Relaxed crystal structures

PtI2Br2 (Cmmm), relaxed in r2SCAN+rVV10:
{"group": "Cmmm", "cell": {"a": 8.301, "b": 9.077, "c": 3.968}, "sites": [["Pt", "2a", 0, 0, 0], ["I", "4j", 0, 0.1986, 0.5], ["Br", "4g", 0.3005, 0, 0]]}

Sr2PtI2 (P-3m1), relaxed in r2SCAN+rVV10:
{"group": "P-3m1", "cell": {"a": 4.491, "c": 10.701}, "sites": [["Pt", "1a", 0, 0, 0], ["Sr", "2d", "1/3", "2/3", 0.16], ["I", "2d", "2/3", "1/3", 0.3404]]}

K3PtI (P-6m2), relaxed in r2SCAN+rVV10:
{"group": "P-6m2", "cell": {"a": 5.118, "c": 7.987}, "sites": [["Pt", "1c", "1/3", "2/3", 0], ["K", "1e", "2/3", "1/3", 0], ["K", "2g", 0, 0, 0.2537], ["I", "1f", "2/3", "1/3", 0.5]]}

K2Pt (P63/mmc), relaxed in r2SCAN+rVV10:
{"group": "P6_3/mmc", "cell": {"a": 5.339, "c": 6.967}, "sites": [["K", "2a", 0, 0, 0], ["K", "2d", "1/3", "2/3", 0.75], ["Pt", "2c", "1/3", "2/3", 0.25]]}

Sr2PtPI (R3m), relaxed in r2SCAN+rVV10:
{"group": "R3m", "cell": {"a": 4.33, "c": 25.751}, "sites": [["Sr", "3a", 0, 0, 0.075], ["Sr", "3a", 0, 0, 0.9305], ["Pt", "3a", 0, 0, 0.334], ["P", "3a", 0, 0, 0.6717], ["I", "3a", 0, 0, 0.5022]]}

Sr2PtH2I2 (P-3m1), relaxed in r2SCAN+rVV10:
{"group": "P-3m1", "cell": {"a": 4.475, "c": 11.268}, "sites": [["Pt", "1a", 0, 0, 0], ["H", "2c", 0, 0, 0.1457], ["Sr", "2d", "1/3", "2/3", 0.1743], ["I", "2d", "2/3", "1/3", 0.3481]]}

Rb4PtC2I2 (C2/m), relaxed in r2SCAN+rVV10:
{"group": "C2/m", "cell": {"a": 25.544, "b": 5.165, "c": 5.181, "beta": 85.9}, "sites": [["Pt", "2a", 0, 0, 0], ["C", "4i", -0.0019, 0, 0.3789], ["Rb", "4i", 0.5561, 0, 0.2853], ["Rb", "4i", 0.1652, 0, 0.7776], ["I", "4i", 0.6916, 0, 0.2709]]}

Cs2K2PtC2I2 (C2/m), relaxed in r2SCAN+rVV10:
{"group": "C2/m", "cell": {"a": 24.229, "b": 5.203, "c": 5.215, "beta": 88.62}, "sites": [["Pt", "2a", 0, 0, 0], ["C", "4i", -0.0012, 0, 0.3786], ["K", "4i", 0.5524, 0, 0.2811], ["Cs", "4i", 0.1529, 0, 0.7598], ["I", "4i", 0.6888, 0, 0.2555]]}

Rb5K4Pt2C4I5 (C2/m), relaxed in r2SCAN+rVV10:
{"group": "C2/m", "cell": {"a": 55.432, "b": 5.108, "c": 5.189, "beta": 93.47}, "sites": [["I", "2a", 0, 0, 0], ["Rb", "2d", 0, 0.5, 0.5], ["Rb", "4i", 0.0648, 0, 0.0422], ["I", "4i", 0.5676, 0, 0.5439], ["I", "4i", 0.1288, 0, 0.0826], ["Rb", "4i", 0.6372, 0, 0.5898], ["K", "4i", 0.1883, 0, 0.1508], ["Pt", "4i", 0.7094, 0, 0.5052], ["C", "4i", 0.7095, 0, 0.8831], ["C", "4i", 0.71, 0, 0.1274], ["K", "4i", 0.2377, 0, 0.761]]}

Rb5K4Pt2C4I5 (C2/m), relaxed in rev-vdW-DF2:
{"group": "C2/m", "cell": {"a": 55.629, "b": 5.12, "c": 5.212, "beta": 93.27}, "sites": [["I", "2a", 0, 0, 0], ["Rb", "2d", 0, 0.5, 0.5], ["Rb", "4i", 0.0648, 0, 0.0384], ["I", "4i", 0.5674, 0, 0.54], ["I", "4i", 0.1287, 0, 0.0758], ["Rb", "4i", 0.6368, 0, 0.5834], ["K", "4i", 0.1881, 0, 0.1529], ["Pt", "4i", 0.7092, 0, 0.5099], ["C", "4i", 0.7094, 0, 0.8877], ["C", "4i", 0.7099, 0, 0.1321], ["K", "4i", 0.2379, 0, 0.7587]]}

Rb9Pt2C4I5 (C2/m), relaxed in r2SCAN+rVV10:
{"group": "C2/m", "cell": {"a": 57.532, "b": 5.2, "c": 5.184, "beta": 92.5}, "sites": [["I", "2a", 0, 0, 0], ["Rb", "2d", 0, 0.5, 0.5], ["Rb", "4i", 0.0625, 0, 0.0305], ["I", "4i", 0.5647, 0, 0.5315], ["I", "4i", 0.1243, 0, 0.0585], ["Rb", "4i", 0.6306, 0, 0.5643], ["Rb", "4i", 0.1849, 0, 0.139], ["Pt", "4i", 0.7083, 0, 0.5003], ["C", "4i", 0.7084, 0, 0.878], ["C", "4i", 0.7091, 0, 0.1224], ["Rb", "4i", 0.2375, 0, 0.7655]]}

Rb5K4Pt2C4I5 (C2), relaxed in r2SCAN+rVV10:
{"group": "C2", "cell": {"a": 7.308, "b": 7.309, "c": 27.693, "beta": 91.56}, "sites": [["I", "2b", 0, 0.46, 0.5], ["Rb", "2b", 0, 0.96, 0.5], ["Rb", "4c", 0.9869, 0.46, 0.3705], ["I", "4c", 0.4863, 0.46, 0.365], ["I", "4c", 0.9726, 0.4595, 0.2426], ["Rb", "4c", 0.4721, 0.4606, 0.2259], ["K", "4c", 0.9776, 0.4762, 0.1241], ["Pt", "4c", 0.8945, 0.8972, 0.0823], ["C", "4c", 0.0832, 0.0859, 0.0819], ["C", "4c", 0.7053, 0.7083, 0.0806], ["K", "4c", 0.7595, 0.2666, 0.0251]]}

Rb7K2Pt2C4I5 (C2/m), relaxed in r2SCAN+rVV10:
{"group": "C2/m", "cell": {"a": 55.941, "b": 5.152, "c": 5.189, "beta": 93.34}, "sites": [["I", "2a", 0, 0, 0], ["Rb", "2d", 0, 0.5, 0.5], ["Rb", "4i", 0.0642, 0, 0.0406], ["I", "4i", 0.5669, 0, 0.5423], ["I", "4i", 0.1275, 0, 0.0793], ["Rb", "4i", 0.6358, 0, 0.5864], ["K", "4i", 0.1864, 0, 0.1429], ["Pt", "4i", 0.707, 0, 0.495], ["C", "4i", 0.7069, 0, 0.8729], ["C", "4i", 0.7076, 0, 0.1173], ["Rb", "4i", 0.2374, 0, 0.7632]]}

Rb7K2Pt2C4I5 (P21/m), relaxed in r2SCAN+rVV10:
{"group": "P2_1/m", "cell": {"a": 55.217, "b": 5.157, "c": 5.192, "beta": 91.02}, "sites": [["K", "2e", 0.0136, 0.75, 0.2851], ["Pt", "2e", 0.0395, 0.25, 0.0075], ["C", "2e", 0.0394, 0.25, 0.3855], ["C", "2e", 0.0394, 0.25, 0.6292], ["Rb", "2e", 0.0689, 0.75, 0.7282], ["Rb", "2e", 0.0953, 0.25, 0.2849], ["Pt", "2e", 0.1256, 0.75, 0.035], ["C", "2e", 0.1258, 0.75, 0.4131], ["C", "2e", 0.125, 0.75, 0.6567], ["K", "2e", 0.1466, 0.25, 0.7054], ["Rb", "2e", 0.1973, 0.75, 0.189], ["I", "2e", 0.206, 0.25, 0.6886], ["I", "2e", 0.2668, 0.75, 0.2015], ["Rb", "2e", 0.2702, 0.25, 0.7022], ["Rb", "2e", 0.3339, 0.75, 0.215], ["I", "2e", 0.3354, 0.25, 0.7152], ["I", "2e", 0.4005, 0.75, 0.2288], ["Rb", "2e", 0.4011, 0.25, 0.7289], ["Rb", "2e", 0.4668, 0.75, 0.2429], ["I", "2e", 0.4671, 0.25, 0.743]]}
